Relaxed point defects in ZnBeGe2N4 (I-4)

Each is one defect in a periodic cell, named by the atoms that it adds and removes. Nearby atoms may have rearranged, and its site needn't be the most stable one. Unless it was free, the lattice is the bulk crystal's, which may come from another functional.

Rh in place of one Ge atom (Be10Ge19N40RhZn10, charge -1, atomic moments summing to 1.7 μB), loosely relaxed in r2SCAN:
80
Lattice="4.3516 0 8.6477 -8.7032 4.3516 0 -4.3516 -8.7032 0" pbc="T T T"
Zn -4.342 -4.35 0.007
Ge -10.893 -2.175 0.006
Ge -6.528 -2.181 0.005
Ge -2.166 -2.173 0
Zn -8.71 -0.005 0.004
Zn -0.003 0.002 0.008
N -7.594 -5.548 1.141
N -5.458 1.197 1.131
N -5.436 -7.511 1.189
N -3.251 -5.537 1.179
N -9.819 -3.168 1.167
N -5.459 -3.177 1.165
N -1.109 -3.177 1.165
N -7.597 -1.184 1.164
N -3.243 -1.177 1.153
N -7.618 3.168 1.185
Ge -6.523 0.015 2.141
Be -4.354 2.179 2.141
Be -4.354 -6.525 2.191
Ge -6.522 -4.373 2.157
Ge -10.898 -4.347 2.171
Ge -2.184 -4.348 2.171
Be -8.708 -2.177 2.159
Be -4.351 -2.17 2.15
Be -0.006 -2.177 2.161
Ge -2.172 0.004 2.159
N -7.705 -3.287 3.142
N -3.368 -3.26 3.14
N -5.352 -1.064 3.142
N -0.995 -1.083 3.146
N -5.348 3.281 3.148
N -3.367 -7.629 3.192
N -5.341 -5.421 3.189
N -9.701 -1.069 3.164
N -7.702 1.074 3.15
N -3.362 1.075 3.153
Ge -8.702 -4.352 4.307
Ge -4.336 -4.328 4.344
Ge 0.001 -4.341 4.316
Zn -6.535 -2.169 4.305
Zn -2.177 -2.175 4.318
Ge -4.349 -0.009 4.312
Ge -0.02 -0.019 4.345
Zn -6.518 2.172 4.317
Zn -2.202 -6.511 4.366
Zn -2.153 2.155 4.361
N -7.648 -5.348 5.471
N -3.163 -5.198 5.468
N -9.757 -3.358 5.47
N -5.454 -3.35 5.479
N -1.037 -3.323 5.481
N -7.632 -0.984 5.475
N -3.316 -1.029 5.481
N 1.097 -1 5.482
N -1.191 0.85 5.475
N -5.419 0.979 5.479
Rh -4.358 -6.521 6.492
Ge -0.017 -6.504 6.475
Be -6.583 -4.317 6.48
Be -2.151 -4.301 6.487
Ge -4.378 -2.192 6.49
Ge 0.02 -2.158 6.492
Be -6.53 0.002 6.484
Be -2.207 -0.047 6.49
Be 2.223 -0.024 6.482
Ge -4.337 2.154 6.477
N -1.175 -5.428 7.485
N -5.68 -5.323 7.501
N -7.562 -3.212 7.49
N -3.179 -3.234 7.496
N 1.19 -3.246 7.49
N -5.546 -1.105 7.49
N -1.181 -1.118 7.496
N 1.329 0.987 7.501
N -3.177 1.082 7.49
N -5.496 3.218 7.485
Ge -2.151 -6.547 8.629
Zn -4.368 -4.374 8.621
Zn 0.015 0.028 8.605
Ge -2.197 2.205 8.626

Rh in place of one Ge atom (Be10Ge19N40RhZn10, charge +1), loosely relaxed in r2SCAN:
80
Lattice="4.3516 0 8.6477 -8.7032 4.3516 0 -4.3516 -8.7032 0" pbc="T T T"
Zn -13.049 -4.352 0.001
Zn -8.694 -4.351 0.004
Zn -4.353 -4.354 0.005
Ge -6.532 -2.184 0.005
N -3.253 -1.189 1.149
N -5.455 -7.516 1.156
N -7.596 -5.537 1.166
N -3.242 -5.539 1.162
N -9.808 -3.169 1.158
N -5.456 -3.172 1.164
N -1.103 -3.171 1.159
N -7.598 -1.186 1.164
N -5.453 1.179 1.161
N -7.598 3.156 1.156
Be -4.374 -6.502 2.139
Ge -10.851 -4.38 2.133
Ge -2.206 0.022 2.126
Be -8.672 2.138 2.13
Ge -2.177 -4.354 2.162
Ge -6.53 -4.348 2.163
Be -8.702 -2.176 2.162
Be -4.358 -2.175 2.16
Ge -6.521 -0.008 2.159
Be -4.351 2.174 2.159
N -3.335 -7.612 3.126
N -1.023 -1.103 3.117
N -5.345 -5.421 3.162
N -7.71 -3.278 3.159
N -3.355 -3.277 3.156
N -9.7 -1.075 3.16
N -5.343 -1.074 3.16
N -7.706 1.069 3.156
N -3.355 1.074 3.164
N -5.345 3.273 3.166
Zn -6.533 -6.515 4.318
Zn -2.164 -6.526 4.329
Ge -8.698 -4.35 4.321
Ge -4.351 -4.347 4.32
Zn -6.525 -2.177 4.324
Zn -2.185 -2.184 4.328
Ge -8.698 -0.005 4.319
Ge -4.352 -0.005 4.322
Rh -0.014 -0.003 4.327
Zn -6.52 2.162 4.319
N -7.631 -5.346 5.485
N -3.275 -5.345 5.477
N -9.767 -3.359 5.486
N -5.422 -3.365 5.485
N -1.071 -3.362 5.477
N -7.629 -0.992 5.483
N -3.283 -0.998 5.486
N 1.102 -1.018 5.523
N -5.422 0.989 5.486
N -1.107 1.022 5.534
Ge -4.328 -6.494 6.514
Be -6.531 -4.345 6.484
Be -2.175 -4.349 6.484
Ge -8.697 -2.169 6.484
Ge -4.357 -2.183 6.486
Ge -0.021 -2.208 6.513
Be -6.528 -0.004 6.484
Be -2.208 -0.034 6.51
Be 2.208 0.038 6.508
Ge -4.352 2.175 6.48
N -5.536 -5.448 7.491
N -1.179 -5.45 7.479
N 1.189 -3.254 7.49
N -7.524 -3.247 7.484
N -3.17 -3.25 7.484
N -5.532 -1.103 7.483
N -1.188 -1.11 7.486
N 3.172 -1.102 7.48
N -3.171 1.105 7.484
N 1.191 1.11 7.487
Ge -2.169 -6.513 8.646
Ge -6.527 -2.176 8.641
Ge 2.181 -2.177 8.643
Zn -4.348 -0.008 8.646
Zn -0.004 0.005 8.637
Ge -2.169 2.167 8.643

Rh in place of one Ge atom (Be10Ge19N40RhZn10, charge +3), loosely relaxed in r2SCAN:
80
Lattice="4.3516 0 8.6477 -8.7032 4.3516 0 -4.3516 -8.7032 0" pbc="T T T"
Zn -8.693 -4.341 0.001
Ge -6.544 -2.176 0.003
N -3.259 -1.177 1.145
N -5.456 -7.51 1.16
N -7.605 -5.535 1.164
N -3.253 -5.534 1.158
N -9.82 -3.165 1.155
N -5.454 -3.16 1.155
N -1.11 -3.156 1.155
N -7.608 -1.179 1.159
N -5.459 1.187 1.163
N -7.613 3.158 1.16
Be -4.402 -6.45 2.112
Ge -10.828 -4.402 2.111
Ge -6.536 -4.331 2.15
Ge -2.181 -4.346 2.147
Ge -2.24 0.05 2.109
Be -8.662 2.114 2.112
Be -8.706 -2.177 2.154
Be -4.365 -2.158 2.153
Ge -6.529 -0.009 2.152
Be -4.358 2.181 2.152
N -3.356 -7.658 3.135
N -3.349 -3.256 3.146
N -1.015 -1.053 3.124
N -5.342 -5.404 3.152
N -7.716 -3.273 3.152
N -9.721 -1.081 3.15
N -5.35 -1.066 3.157
N -7.722 1.068 3.154
N -3.36 1.087 3.177
N -5.352 3.271 3.178
Zn -6.54 -6.488 4.295
Zn -2.155 -6.511 4.341
Ge -8.692 -4.345 4.316
Ge -4.354 -4.324 4.317
Zn -6.531 -2.172 4.319
Zn -2.204 -2.18 4.342
Ge -8.708 -0.013 4.315
Ge -4.371 0.002 4.32
Rh -0.019 0.008 4.325
Zn -6.525 2.149 4.296
N -7.623 -5.349 5.485
N -3.279 -5.338 5.462
N -9.772 -3.359 5.477
N -5.428 -3.356 5.482
N -1.086 -3.36 5.465
N -7.636 -0.986 5.479
N -3.294 -0.985 5.483
N 1.06 -0.98 5.512
N -5.442 1.007 5.488
N -1.079 0.997 5.53
Ge -4.319 -6.456 6.526
Be -6.533 -4.333 6.481
Be -2.182 -4.34 6.483
Ge -8.697 -2.166 6.478
Ge -4.37 -2.176 6.488
Ge -0.047 -2.231 6.522
Be -6.538 -0.001 6.482
Be -2.24 -0.045 6.519
Be 2.227 0.06 6.514
Ge -4.358 2.184 6.481
N -5.543 -5.439 7.491
N -1.184 -5.448 7.474
N -7.531 -3.245 7.479
N -3.176 -3.242 7.48
N 1.18 -3.246 7.485
N -5.541 -1.092 7.482
N -1.19 -1.099 7.476
N 3.164 -1.09 7.471
N -3.177 1.11 7.478
N 1.181 1.112 7.475
Ge -2.173 -6.5 8.641
Zn -8.699 -4.345 8.639
Zn -0.012 -4.347 8.646
Ge -6.536 -2.17 8.63
Ge 2.175 -2.164 8.635
Zn -4.356 -0.003 8.641
Zn -0.015 0.015 8.635
Ge -2.174 2.166 8.637

Rh in place of one Ge atom (Be10Ge19N40RhZn10, charge -3, atomic moments summing to 1.7 μB), loosely relaxed in r2SCAN:
80
Lattice="4.3516 0 8.6477 -8.7032 4.3516 0 -4.3516 -8.7032 0" pbc="T T T"
Zn -4.361 -4.362 0.003
Ge -10.902 -2.186 0.011
Ge -6.534 -2.187 0.006
Ge -2.164 -2.172 0.006
Zn -0.006 -0.006 0.026
N -5.444 -7.493 1.191
N -7.6 -5.558 1.179
N -3.259 -5.536 1.179
N -9.826 -3.157 1.188
N -5.469 -3.184 1.169
N -1.112 -3.194 1.165
N -7.602 -1.188 1.167
N -3.244 -1.198 1.175
N -5.46 1.196 1.172
N -7.61 3.134 1.182
Ge -6.53 0.016 2.144
Be -4.368 -6.535 2.192
Ge -10.909 -4.366 2.162
Ge -6.524 -4.389 2.169
Ge -2.197 -4.352 2.181
Be -8.728 -2.178 2.169
Be -4.348 -2.18 2.154
Ge -2.159 0.008 2.157
Be -8.705 2.176 2.154
Be -4.351 2.167 2.162
N -7.712 -3.286 3.145
N -3.385 -3.261 3.136
N -5.359 -1.07 3.143
N -0.985 -1.098 3.135
N -3.365 -7.642 3.183
N -5.342 -5.42 3.193
N -9.71 -1.076 3.17
N -7.714 1.06 3.157
N -3.357 1.07 3.163
N -5.352 3.273 3.154
Ge -8.71 -4.357 4.308
Ge -0.022 -4.342 4.321
Zn -6.55 -2.161 4.305
Zn -2.177 -2.176 4.306
Ge -4.337 -0.021 4.309
Zn -6.511 2.147 4.313
Zn -2.265 -6.517 4.407
Ge -4.34 -4.351 4.372
Ge -0.017 -0.014 4.36
Zn -2.097 2.142 4.41
N -7.65 -5.351 5.462
N -3.196 -5.194 5.46
N -9.764 -3.366 5.466
N -5.476 -3.328 5.47
N -1.049 -3.321 5.486
N -7.651 -0.98 5.479
N -3.315 -1.042 5.481
N 1.114 -1.036 5.47
N -1.154 0.828 5.465
N -5.41 0.96 5.48
Ge -0.059 -6.492 6.479
Be -6.617 -4.276 6.485
Be -2.209 -4.322 6.473
Ge -4.388 -2.198 6.487
Ge 0.024 -2.162 6.489
Be 2.252 -0.085 6.486
Be -6.534 -0.004 6.488
Be -2.157 -0.037 6.468
Ge -4.301 2.126 6.478
Rh -4.343 -6.535 6.826
N -1.208 -5.417 7.482
N 1.189 -3.253 7.496
N -7.61 -3.177 7.494
N -3.192 -3.224 7.501
N -5.552 -1.108 7.496
N -1.179 -1.14 7.5
N -3.148 1.058 7.483
N -5.453 3.168 7.487
N -5.777 -5.152 7.555
N 1.429 0.791 7.567
Ge -2.23 -6.573 8.577
Zn -4.354 -4.393 8.624
Zn -4.349 0.002 8.647
Zn -0.008 0.031 8.611
Ge -2.117 2.215 8.565

Rh in place of one Ge atom (Be10Ge19N40RhZn10, charge -2, atomic moments summing to 2.6 μB), loosely relaxed in r2SCAN:
80
Lattice="4.3516 0 8.6477 -8.7032 4.3516 0 -4.3516 -8.7032 0" pbc="T T T"
Zn -4.347 -4.349 0.004
Ge -10.893 -2.18 0.011
Ge -2.165 -2.169 0.003
Zn -0.004 0 0.018
N -5.468 1.197 1.144
N -5.423 -7.507 1.21
N -7.591 -5.546 1.156
N -3.251 -5.532 1.178
N -9.816 -3.157 1.181
N -5.464 -3.171 1.158
N -1.105 -3.184 1.157
N -7.595 -1.183 1.159
N -3.244 -1.187 1.161
N -7.628 3.156 1.199
Be -4.35 -2.169 2.146
Ge -6.525 0.013 2.143
Be -4.357 2.176 2.141
Be -4.351 -6.527 2.194
Ge -10.899 -4.351 2.165
Ge -6.523 -4.367 2.157
Ge -2.184 -4.344 2.172
Be -8.71 -2.171 2.16
Be -0.01 -2.178 2.161
Ge -2.168 0 2.161
N -7.707 -3.283 3.148
N -3.374 -3.249 3.123
N -5.359 -1.069 3.146
N -0.993 -1.103 3.132
N -3.376 1.071 3.139
N -3.358 -7.633 3.183
N -5.341 -5.412 3.176
N -9.685 -1.062 3.151
N -7.701 1.072 3.156
N -5.346 3.283 3.151
Ge -8.702 -4.351 4.315
Ge -4.327 -4.336 4.338
Ge -0.002 -4.34 4.319
Zn -6.535 -2.173 4.315
Zn -2.179 -2.175 4.312
Ge -4.347 -0.01 4.309
Ge -0.029 -0.012 4.333
Zn -6.519 2.178 4.32
Zn -2.149 2.163 4.346
Zn -2.203 -6.515 4.357
N -3.129 -5.174 5.398
N -1.225 0.827 5.397
N -7.644 -5.349 5.471
N -9.759 -3.356 5.475
N -5.457 -3.359 5.48
N -1.031 -3.314 5.481
N -7.637 -0.984 5.48
N -3.326 -1.039 5.477
N 1.101 -0.99 5.481
N -5.418 0.978 5.478
Rh -4.35 -6.528 6.494
Ge -0.029 -6.503 6.483
Be -6.572 -4.333 6.507
Be -2.169 -4.311 6.464
Ge -4.385 -2.2 6.486
Ge 0.026 -2.147 6.487
Be -6.531 0.002 6.485
Be -2.192 -0.035 6.458
Be 2.213 -0.01 6.508
Ge -4.327 2.151 6.478
N -1.184 -5.424 7.489
N -7.572 -3.206 7.496
N -3.181 -3.233 7.492
N 1.19 -3.243 7.49
N -5.549 -1.108 7.491
N -1.18 -1.114 7.488
N -3.168 1.078 7.486
N -5.485 3.209 7.488
N -5.701 -5.289 7.571
N 1.355 0.949 7.576
Ge -2.156 -6.558 8.64
Zn -4.357 -4.379 8.627
Ge -2.176 -2.177 8.642
Zn -4.353 -0.004 8.644
Zn 0.004 0.034 8.615
Ge -2.19 2.213 8.627

Rh in place of one Ge atom (Be10Ge19N40RhZn10, atomic moments summing to 0.8 μB), loosely relaxed in r2SCAN:
80
Lattice="4.3516 0 8.6477 -8.7032 4.3516 0 -4.3516 -8.7032 0" pbc="T T T"
Zn -8.694 -4.35 0.001
Zn -4.357 -4.352 0.004
Zn -13.044 -4.347 0.001
Ge -6.538 -2.19 0.018
N -5.459 -7.503 1.136
N -3.24 -5.529 1.145
N -9.791 -3.162 1.148
N -3.261 -1.193 1.144
N -7.587 3.153 1.136
N -7.6 -5.531 1.172
N -5.462 -3.18 1.175
N -1.104 -3.187 1.15
N -7.6 -1.186 1.177
N -5.454 1.181 1.164
Be -4.36 -6.52 2.12
Ge -10.864 -4.367 2.12
Ge -2.192 0.017 2.113
Be -8.687 2.162 2.115
Ge -6.53 -4.357 2.178
Ge -2.177 -4.357 2.158
Be -8.707 -2.173 2.168
Be -4.354 -2.176 2.161
Ge -6.526 0.003 2.169
Be -4.354 2.177 2.167
N -3.347 -7.602 3.039
N -1.008 -1.1 3.032
N -5.344 -5.433 3.166
N -7.713 -3.282 3.168
N -3.35 -3.278 3.16
N -9.706 -1.075 3.169
N -5.343 -1.07 3.162
N -7.708 1.081 3.161
N -3.345 1.075 3.159
N -5.357 3.279 3.165
Zn -2.203 -6.561 4.302
Ge -8.707 -4.356 4.327
Ge -4.345 -4.357 4.32
Ge -0.001 -4.347 4.321
Zn -6.525 -2.176 4.325
Zn -2.145 -2.146 4.294
Ge -4.344 0.002 4.32
Rh -0.002 -0.009 4.321
Zn -2.146 2.147 4.346
Zn -6.557 2.206 4.348
N -7.63 -5.353 5.482
N -3.275 -5.356 5.479
N -9.781 -3.363 5.487
N -5.418 -3.367 5.482
N -1.072 -3.348 5.478
N -7.633 -0.99 5.48
N -3.272 -0.997 5.477
N -5.423 0.996 5.478
N 1.103 -1.009 5.616
N -1.104 0.999 5.608
Ge -4.336 -6.512 6.518
Ge -0.004 -6.523 6.474
Be -6.529 -4.348 6.482
Be -2.174 -4.346 6.474
Ge -4.345 -2.181 6.473
Ge -0.016 -2.194 6.527
Be -6.528 0 6.481
Be -2.188 -0.022 6.521
Be 2.185 0.015 6.531
Ge -4.352 2.172 6.486
N -5.534 -5.44 7.492
N -1.18 -5.442 7.471
N -3.169 -3.251 7.482
N 1.188 -3.268 7.495
N -7.523 -3.239 7.477
N -5.525 -1.108 7.47
N -1.2 -1.119 7.511
N 3.184 -1.109 7.499
N -3.179 1.099 7.492
N 1.192 1.118 7.509
Ge -2.172 -6.501 8.645
Ge -6.519 -2.173 8.637
Ge 2.179 -2.186 8.645
Zn -4.348 -0.016 8.646
Zn -0.007 0.002 8.64
Ge -2.165 2.165 8.634

Rh in place of one Ge atom (Be10Ge19N40RhZn10, charge +2, atomic moments summing to 0.9 μB), loosely relaxed in r2SCAN:
80
Lattice="4.3516 0 8.6477 -8.7032 4.3516 0 -4.3516 -8.7032 0" pbc="T T T"
Zn -4.352 -4.354 0.002
Zn -8.684 -4.349 0
Ge -6.531 -2.183 0.003
N -3.251 -1.184 1.145
N -5.451 -7.518 1.157
N -7.592 -5.539 1.164
N -3.242 -5.541 1.161
N -9.806 -3.171 1.154
N -5.45 -3.168 1.159
N -1.099 -3.165 1.155
N -7.596 -1.184 1.158
N -5.449 1.181 1.16
N -7.598 3.155 1.154
Be -4.383 -6.48 2.127
Ge -10.827 -4.398 2.116
Ge -2.226 0.038 2.114
Be -8.655 2.119 2.114
Ge -2.174 -4.352 2.151
Ge -6.526 -4.342 2.156
Be -8.697 -2.178 2.157
Be -4.357 -2.169 2.156
Ge -6.517 -0.012 2.152
Be -4.347 2.175 2.154
N -3.349 -7.641 3.123
N -3.343 -3.266 3.15
N -1.005 -1.074 3.114
N -5.336 -5.415 3.157
N -7.706 -3.278 3.154
N -9.705 -1.081 3.153
N -5.34 -1.071 3.158
N -7.707 1.065 3.152
N -3.352 1.08 3.172
N -5.342 3.271 3.172
Zn -6.528 -6.504 4.303
Zn -2.15 -6.521 4.334
Ge -8.685 -4.35 4.317
Ge -4.347 -4.335 4.316
Zn -6.523 -2.176 4.32
Zn -2.19 -2.184 4.334
Ge -8.695 -0.014 4.314
Ge -4.358 -0.002 4.321
Rh -0.012 0 4.319
Zn -6.517 2.154 4.302
N -7.617 -5.353 5.482
N -3.27 -5.345 5.464
N -9.761 -3.362 5.478
N -5.419 -3.363 5.482
N -1.071 -3.362 5.464
N -7.626 -0.991 5.48
N -3.283 -0.992 5.481
N 1.077 -0.996 5.513
N -5.43 0.999 5.484
N -1.076 1.003 5.531
Ge -4.311 -6.475 6.519
Be -6.524 -4.342 6.481
Be -2.172 -4.347 6.481
Ge -8.689 -2.171 6.481
Ge -4.359 -2.181 6.484
Ge -0.033 -2.226 6.518
Be -6.529 -0.005 6.482
Be -2.222 -0.046 6.515
Be 2.23 0.052 6.512
Ge -4.349 2.178 6.477
N -1.175 -5.451 7.472
N -5.531 -5.448 7.488
N 1.19 -3.25 7.485
N -7.52 -3.25 7.48
N -3.166 -3.247 7.478
N -5.531 -1.102 7.481
N -1.185 -1.107 7.477
N 3.172 -1.099 7.472
N -3.167 1.106 7.477
N 1.195 1.108 7.479
Ge -2.163 -6.508 8.642
Zn -8.693 -4.35 8.641
Ge -6.527 -2.176 8.636
Ge 2.183 -2.173 8.638
Zn -4.346 -0.008 8.641
Zn -0.005 0.007 8.633
Ge -2.163 2.163 8.637
